Relaxed surfaces of HgAg2SnS4 (I-42m)

Miller indices refer to the conventional cell with roughly a = 5.7 Å, c = 12.0 Å. A slab's termination, or an adsorbate's site, needn't be the most stable one. Unless it was free, the lattice is the bulk crystal's, which may come from another functional.

A (001) slab (6 Ag, 3 Hg, 12 S and 3 Sn atoms), relaxed in r2SCAN:
24
Lattice="5.7521 0 0 0 5.7521 0 0 0 32.3322" pbc="T T F"
Ag 0 2.876 8.401
S 1.748 1.339 8.678
S 4.004 4.413 8.678
Hg 0 0 10.086
Sn 2.876 2.876 10.208
S 4.291 1.525 11.643
S 1.462 4.228 11.643
Ag 2.876 0 13.107
Ag 0 2.876 13.24
S 1.388 1.349 14.704
S 4.364 4.403 14.704
Sn 0 0 16.166
Hg 2.876 2.876 16.166
S 4.364 1.349 17.629
S 1.388 4.403 17.629
Ag 0 2.876 19.092
Ag 2.876 0 19.226
S 1.462 1.525 20.689
S 4.291 4.228 20.689
Sn 2.876 2.876 22.124
Hg 0 0 22.246
S 4.004 1.339 23.654
S 1.748 4.413 23.654
Ag 0 2.876 23.931

A (001) slab (6 Ag, 3 Hg, 12 S and 3 Sn atoms), relaxed in r2SCAN with the first 12 atoms held:
24
Lattice="5.7521 0 0 0 5.7521 0 0 0 30.8718" pbc="T T F"
S 1.369 1.369 11.717
S 4.383 4.383 11.717
Sn 0 0 13.177
Hg 2.876 2.876 13.177
S 4.383 1.369 14.638
S 1.369 4.383 14.638
Ag 2.876 0 16.166
Ag 0 2.876 16.166
S 1.507 1.507 17.694
S 4.245 4.245 17.694
Hg 0 0 19.155
Sn 2.876 2.876 19.155
Sn 2.876 2.876 6.941
Hg 0 0 7.686
S 4.077 1.675 8.711
S 1.675 4.077 8.711
Ag 2.876 0 10.199
Ag 0 2.876 10.199
S 4.226 1.526 20.615
S 1.526 4.226 20.615
Ag 2.876 0 22.241
Ag 0 2.876 22.241
S 0.72 0.72 23.304
S 5.032 5.032 23.304

A (101) slab (12 Ag, 6 Hg, 24 S and 6 Sn atoms), relaxed in r2SCAN with the first 22 atoms held:
48
Lattice="7.23 0 0 -2.6537 10.5547 0 0 0 29.9499" pbc="T T F"
S 1.207 4.104 11.659
S 3.496 9.381 11.659
Hg 4.942 0.992 12.383
Hg 0 6.269 12.383
S 2.536 0.393 13.108
S 4.824 5.67 13.108
Ag 1.327 2.559 13.679
Ag 3.615 7.837 13.679
S 6.149 2.111 14.374
S 1.207 7.388 14.374
Sn 4.942 4.127 14.975
Sn 0 9.404 14.975
S 2.645 3.63 15.576
S 4.933 8.908 15.576
Ag 6.269 0.417 16.271
Ag 1.327 5.694 16.271
S -1.081 5.096 16.842
S 1.207 10.373 16.842
Hg 2.654 1.984 17.567
Hg 4.942 7.262 17.567
S 0.247 1.385 18.291
S 2.536 6.662 18.291
S -0.158 4.601 7.754
S 2.111 9.626 7.802
Hg 6.798 0.125 8.298
Ag 3.906 1.092 8.947
Ag -1.449 6.295 8.988
S 3.349 6.304 8.98
S 1.38 1.319 9.172
Sn 0.004 3.382 9.698
Sn 2.268 8.192 9.873
S -0.086 7.927 10.403
S 4.973 2.691 10.457
Ag 3.619 4.852 10.99
Ag -1.342 10.059 11.049
Ag 1.375 8.88 18.943
Ag -0.69 3.72 18.956
S 4.013 3.139 19.449
S -1.094 8.409 19.499
Sn 2.606 5.019 20.097
Sn -2.184 10.507 20.242
Ag -1.087 6.287 20.807
S 2.625 10.188 20.8
Ag 3.133 1.59 21.046
S 0.499 4.455 21.021
Hg 3.145 8.056 21.62
S 3.888 5.879 22.036
S 1.498 0.427 22.285
